Relaxed structures from a DFT study of the aqueous cleavage of the Si-O bond of SiF2-O in the ring SiF2O(SiH2O)2 (a cluster model of strained SiO2) by acid hydrolysis with H3O⁺; 3 further explicit waters

They can include metastable forms and fragments. Learned potentials proposed many of the starting structures.

The reactants' complex (2 F, 13 H, 7 O and 3 Si atoms, charge +1, singlet), relaxed in B3LYP-D4 in a continuum of water:
25
pbc="F F F"
F -1.596 0.446 -1.011
Si -1.746 -0.84 -0.092
F -3.294 -0.884 0.269
O -0.877 -0.689 1.264
Si 0.35 -1.642 1.898
O 0.506 -2.919 0.873
Si -0.157 -3.336 -0.577
O -1.325 -2.179 -0.878
O 1.155 2.078 -0.219
O -0.371 2.15 1.845
O 1.33 -0.393 -0.989
O -0.059 3.303 -2.132
H 1.585 -0.847 1.947
H -0.081 -2.115 3.223
H 0.85 -3.305 -1.647
H -0.824 -4.642 -0.459
H -0.703 1.237 1.927
H 1.24 1.105 -0.51
H 0.668 2.583 -0.964
H 0.569 2.114 0.623
H 0.09 2.333 2.679
H 1.177 -0.436 -1.947
H 2.226 -0.748 -0.867
H -1.004 3.434 -1.949
H 0.29 4.192 -2.307

The products' complex (2 F, 13 H, 7 O and 3 Si atoms, charge +1, singlet), relaxed in B3LYP-D4 in a continuum of water:
25
pbc="F F F"
F 1.987 1.965 2.49
Si 1.943 0.952 1.26
F 3.468 0.599 0.938
O 1.298 1.69 0.004
Si 1.106 2.154 -1.563
O 0.528 0.894 -2.424
Si -0.621 -0.253 -2.649
O -1.041 -0.952 -1.209
O -2.655 -0.014 0.544
O -1.443 -0.098 2.709
O 1.152 -0.348 1.776
O 0.733 -2.406 0.179
H 0.14 3.267 -1.568
H 2.42 2.526 -2.116
H -1.857 0.367 -3.161
H -0.054 -1.268 -3.556
H -3.442 -0.586 0.595
H -2.03 -0.4 -0.172
H -2.151 -0.04 1.49
H -0.486 -0.178 2.483
H -1.529 0.733 3.204
H 1.033 -1.156 1.193
H -0.391 -1.542 -0.737
H 1.512 -2.704 -0.321
H 0.379 -3.202 0.611

An intermediate (2 F, 13 H, 7 O and 3 Si atoms, charge +1, singlet), relaxed in B3LYP-D4 in a continuum of water:
25
pbc="F F F"
F -0.208 0.739 -1.262
Si -0.74 -0.016 0.068
F 0.124 -1.293 0.572
O -2.273 0.155 0.6
Si -3.101 0.974 1.768
O -1.992 1.866 2.597
Si -0.359 2.016 2.391
O 0.051 1.07 1.116
O -1.486 -1.252 -1.253
O 0.735 -2.15 -2.454
O 2.781 -0.636 -1.808
O 2.692 0.708 0.282
H -4.083 1.865 1.125
H -3.741 0.003 2.674
H -0.033 3.426 2.098
H 0.328 1.549 3.612
H 3.167 0.247 0.992
H 0.678 -2.166 -3.425
H -2.055 -1.956 -0.898
H 0.933 -3.068 -2.199
H -0.76 -1.692 -1.78
H 1.963 -1.203 -2.014
H 2.897 -0.009 -2.545
H 2.688 -0.076 -0.899
H 1.794 0.9 0.643

An intermediate (2 F, 13 H, 7 O and 3 Si atoms, charge +1, singlet), relaxed in B3LYP-D4 in a continuum of water:
25
pbc="F F F"
F -0.113 1.754 -2.211
Si -0.502 0.522 -1.179
F -0.513 -0.581 -2.36
O -1.89 1.198 -0.675
Si -3.26 1.047 0.214
O -2.999 -0.244 1.212
Si -1.703 -1.224 1.382
O -0.755 -0.964 0
O 2.18 -0.828 1.227
O 0.919 -2.775 -0.324
O 2.617 2.552 -0.801
O 0.962 0.76 -0.346
H -3.452 2.266 1.018
H -4.404 0.761 -0.669
H -0.923 -0.846 2.573
H -2.095 -2.642 1.373
H 3.115 -0.578 1.309
H 1.4 0.12 0.336
H 1.84 -0.871 2.136
H 1.216 -2.92 -1.237
H 1.661 -2.331 0.14
H 2.876 2.602 -1.737
H 2.269 3.434 -0.586
H -0.079 -1.76 -0.214
H 1.636 1.547 -0.585

An intermediate (2 F, 13 H, 7 O and 3 Si atoms, charge +1, singlet), relaxed in B3LYP-D4 in a continuum of water:
25
pbc="F F F"
F -0.525 1.4 2.152
Si 0 -0.121 2.026
F 0.567 -0.174 3.578
O -1.08 -1.322 2.19
Si -2.26 -2.244 1.522
O -2.151 -2.03 -0.113
Si -1.242 -1.007 -1.009
O -0.627 0.104 0.102
O 1.475 -0.393 1.319
O 2.538 -0.298 -1.035
O 1.512 1.427 -2.468
O -0.381 2.522 -0.835
H -3.578 -1.782 1.992
H -2.01 -3.659 1.845
H -2.057 -0.256 -1.978
H -0.133 -1.747 -1.635
H -0.089 3.186 -0.188
H 2.089 0.466 -1.66
H 2.202 -0.542 1.947
H 2.392 -1.164 -1.457
H 2.078 -0.321 -0.127
H 0.852 1.938 -1.938
H 2.169 2.071 -2.78
H -1.193 2.881 -1.231
H -0.55 1.064 -0.217
